Relaxed surfaces of BeNaB4 (Cmcm)

Miller indices refer to the conventional cell with roughly a = 3.0 Å, b = 14.1 Å, c = 5.2 Å. A slab's termination, or an adsorbate's site, needn't be the most stable one. Unless it was free, the lattice is the bulk crystal's, which may come from another functional.

A (010) slab (16 B, 4 Be and 4 Na atoms), relaxed in r2SCAN+rVV10:
24
Lattice="2.9572 0 0 0 5.2407 0 0 0 29.3235" pbc="T T F"
Na 0 1.31 7.583
B 0 3.096 9.471
B 0 4.765 9.471
B 1.479 0.46 9.601
B 1.479 2.16 9.601
Be 1.479 3.931 10.484
Be 1.479 1.31 11.524
B 1.479 3.087 12.412
B 1.479 4.774 12.412
B 0 0.482 12.569
B 0 2.138 12.569
Na 0 3.931 14.594
Na 1.479 1.31 14.73
B 1.479 3.103 16.754
B 1.479 4.758 16.754
B 0 0.467 16.911
B 0 2.154 16.911
Be 0 3.931 17.8
Be 0 1.31 18.84
B 0 3.08 19.722
B 0 4.781 19.722
B 1.479 0.476 19.852
B 1.479 2.144 19.852
Na 1.479 3.931 21.74

A (110) slab (64 B, 16 Be and 16 Na atoms), relaxed in r2SCAN+rVV10:
96
Lattice="7.4696 0 0 0 10.4814 0 0 0 26.2078" pbc="T T F"
Na 4.446 4.108 7.556
Na 4.446 9.349 7.556
B 0.82 0.301 8.129
B 0.82 5.542 8.129
B 0.417 1.888 8.174
B 0.417 7.129 8.174
B 6.619 0.672 8.354
B 6.264 2.284 8.36
Be 7.326 3.882 8.405
B 6.619 5.913 8.354
B 6.264 7.525 8.36
Be 7.326 9.123 8.405
B 1.672 4.49 8.984
B 1.672 9.731 8.984
B 1.553 2.881 9.085
B 1.553 8.121 9.085
Na 3.774 1.341 9.212
Na 3.774 6.582 9.212
B 5.932 3.256 9.746
B 5.932 8.497 9.746
B 6.073 4.925 9.844
B 6.073 10.166 9.844
Be 6.976 1.47 10.139
Be 6.976 6.71 10.139
B 1.369 0.293 10.487
B 1.427 1.981 10.518
Be 0.451 3.747 10.49
B 1.369 5.533 10.487
B 1.427 7.222 10.518
Be 0.451 8.987 10.49
Na 3.591 3.94 10.806
Na 3.591 9.181 10.806
B 5.643 0.614 11.239
B 5.586 2.298 11.242
B 5.643 5.854 11.239
B 5.586 7.539 11.242
B 1.281 2.934 12.014
B 1.222 4.609 11.989
B 1.281 8.174 12.014
B 1.222 9.849 11.989
Na 3.244 1.269 12.319
Na 3.244 6.51 12.319
B 5.43 3.219 12.705
B 5.52 4.916 12.743
B 5.43 8.46 12.705
B 5.52 10.157 12.743
Be 6.392 1.459 12.909
Be 6.392 6.7 12.909
Be 7.357 3.771 13.228
Be 7.357 9.012 13.228
B 0.761 0.314 13.394
B 0.85 2.011 13.432
B 0.761 5.555 13.394
B 0.85 7.252 13.432
Na 3.036 3.961 13.818
Na 3.036 9.202 13.818
B 5.058 0.622 14.148
B 5 2.296 14.123
B 5.058 5.862 14.148
B 5 7.537 14.123
B 0.694 2.932 14.895
B 0.638 4.617 14.898
B 0.694 8.173 14.895
B 0.638 9.857 14.898
Na 2.689 1.29 15.331
Na 2.689 6.531 15.331
Be 5.829 1.484 15.647
B 4.853 3.249 15.619
B 4.912 4.938 15.65
Be 5.829 6.724 15.647
B 4.853 8.49 15.619
B 4.912 10.178 15.65
Be 6.774 3.761 15.998
Be 6.774 9.001 15.998
B 0.207 0.305 16.293
B 0.207 5.546 16.293
B 0.349 1.974 16.391
B 0.349 7.215 16.391
Na 2.506 3.889 16.925
Na 2.506 9.13 16.925
B 4.727 2.35 17.052
B 4.727 7.59 17.052
B 4.608 0.74 17.153
B 4.608 5.981 17.153
Be 6.424 1.348 17.732
Be 6.424 6.589 17.732
B 0.016 2.946 17.777
B 7.131 4.558 17.783
B 0.016 8.186 17.777
B 7.131 9.799 17.783
B 5.863 3.342 17.963
B 5.46 4.929 18.008
B 5.863 8.583 17.963
B 5.46 10.17 18.008
Na 1.834 1.122 18.581
Na 1.834 6.363 18.581

A (131) slab (40 B, 10 Be and 10 Na atoms), relaxed in r2SCAN+rVV10 with the first 24 atoms held:
60
Lattice="6.0175 0 0 2.1799 8.2785 0 0 0 26.2805" pbc="T T F"
Be 2.594 1.364 11.026
Be 7.056 8.117 11.677
B 5.61 6.775 11.966
B 2.584 6.931 12.037
B 4.14 1.736 12.208
B 1.148 1.883 12.297
Na 5.603 4.077 12.457
Na 2.594 4.201 12.523
B 7.049 6.396 12.684
B 4.058 6.543 12.772
B 5.613 1.348 12.943
B 2.587 1.504 13.014
Be 1.141 0.162 13.303
Be 5.603 6.915 13.955
B 4.157 5.573 14.244
B 7.148 5.729 14.315
B 2.686 0.534 14.486
B 5.713 0.681 14.574
Na 4.15 2.875 14.735
Na 1.141 2.999 14.801
B 5.596 5.194 14.961
B 2.604 5.341 15.05
B 4.16 0.146 15.221
B 1.134 0.302 15.292
Na 1.871 6.121 7.333
Na 2.532 0.876 7.501
B 4.168 4.23 7.907
B 1.167 3.353 8.028
B 2.732 3.717 8.244
B 5.157 0.794 8.252
B 5.67 3.942 8.332
B 6.187 2.064 8.398
Be 4.288 2.482 8.738
B 0.472 0.118 8.953
B 7.091 8.065 9.637
B 4.032 8.04 9.82
B 5.711 3.127 9.92
B 2.724 3.107 9.975
Na 7.106 5.399 10.117
Na 4.112 5.495 10.121
B 5.529 7.691 10.402
B 2.485 7.706 10.511
B 1.212 2.683 10.653
B 4.169 2.744 10.728
Be 5.707 1.638 11.074
Be 7.89 7.312 15.501
Be 4.213 5.705 16.183
B 4.82 8.163 16.157
Be 6.952 5.635 16.345
B 2.558 4.377 16.434
B 5.59 4.331 16.723
B 3.348 7.5 16.764
B 6.417 7.814 16.809
Na 5.719 1.742 17.334
B 1.124 4.012 17.328
B 4.031 4.098 17.349
B 7.773 7.314 17.455
Be 2.801 5.807 17.756
B 2.59 3.606 17.916
Na 2.723 0.93 18.626

A (061) slab (40 B, 10 Be and 10 Na atoms), relaxed in r2SCAN+rVV10:
60
Lattice="2.9572 0 0 -1.4786 17.3434 0 0 0 25.6485" pbc="T T F"
Na 1.646 12.414 7.584
B 0.899 0.532 7.787
B 2.338 0.535 7.793
B 1.622 2.089 8.442
B -0.574 8.724 8.426
B 0.945 8.737 8.451
Be 1.623 3.933 8.586
B 0.144 2.892 8.786
Na 0.162 15.364 8.913
B 1.651 10.293 9.032
B 0.169 11.195 9.284
B 0.144 4.592 9.48
Be 0.141 6.677 9.479
B 1.622 5.38 9.855
B 0.168 12.745 9.919
Na 0.157 0.353 10.217
B 1.642 13.578 10.504
Be 1.627 8.827 10.581
Be 1.646 11.559 10.595
B 1.624 6.839 10.746
Na 1.63 2.666 11.238
B 0.147 7.631 11.18
B 1.639 15.1 11.231
B 0.16 15.991 11.588
B 0.15 9.203 11.834
B 1.629 10.087 12.069
Na 0.147 5.091 12.209
B 1.636 0.119 12.379
B 1.637 11.665 12.7
Be 1.638 13.674 12.706
B 0.158 0.913 12.915
Be -1.32 16.247 12.907
B 0.158 12.459 13.235
Na 1.626 7.486 13.409
B 0.151 2.49 13.548
B 1.628 3.374 13.783
B 0.161 13.931 14.024
B 1.626 4.945 14.438
Na 0.151 9.912 14.379
B 1.64 14.821 14.382
B 0.145 5.738 14.873
Be 0.168 1.018 15.02
Be 0.149 3.749 15.036
B -1.315 16.343 15.108
Na 1.636 12.225 15.397
B 0.168 17.175 15.694
B 0.143 7.197 15.763
Be 1.619 5.901 16.139
B 1.622 7.986 16.137
B 1.648 1.381 16.332
B 0.173 2.282 16.585
Na 0.162 14.558 16.699
B 1.622 9.687 16.83
Be 0.144 8.646 17.031
B 2.426 3.838 17.167
B 0.908 3.851 17.192
B 0.143 10.49 17.173
B -0.579 12.047 17.827
B 0.86 12.044 17.821
Na 0.168 0.161 18.031
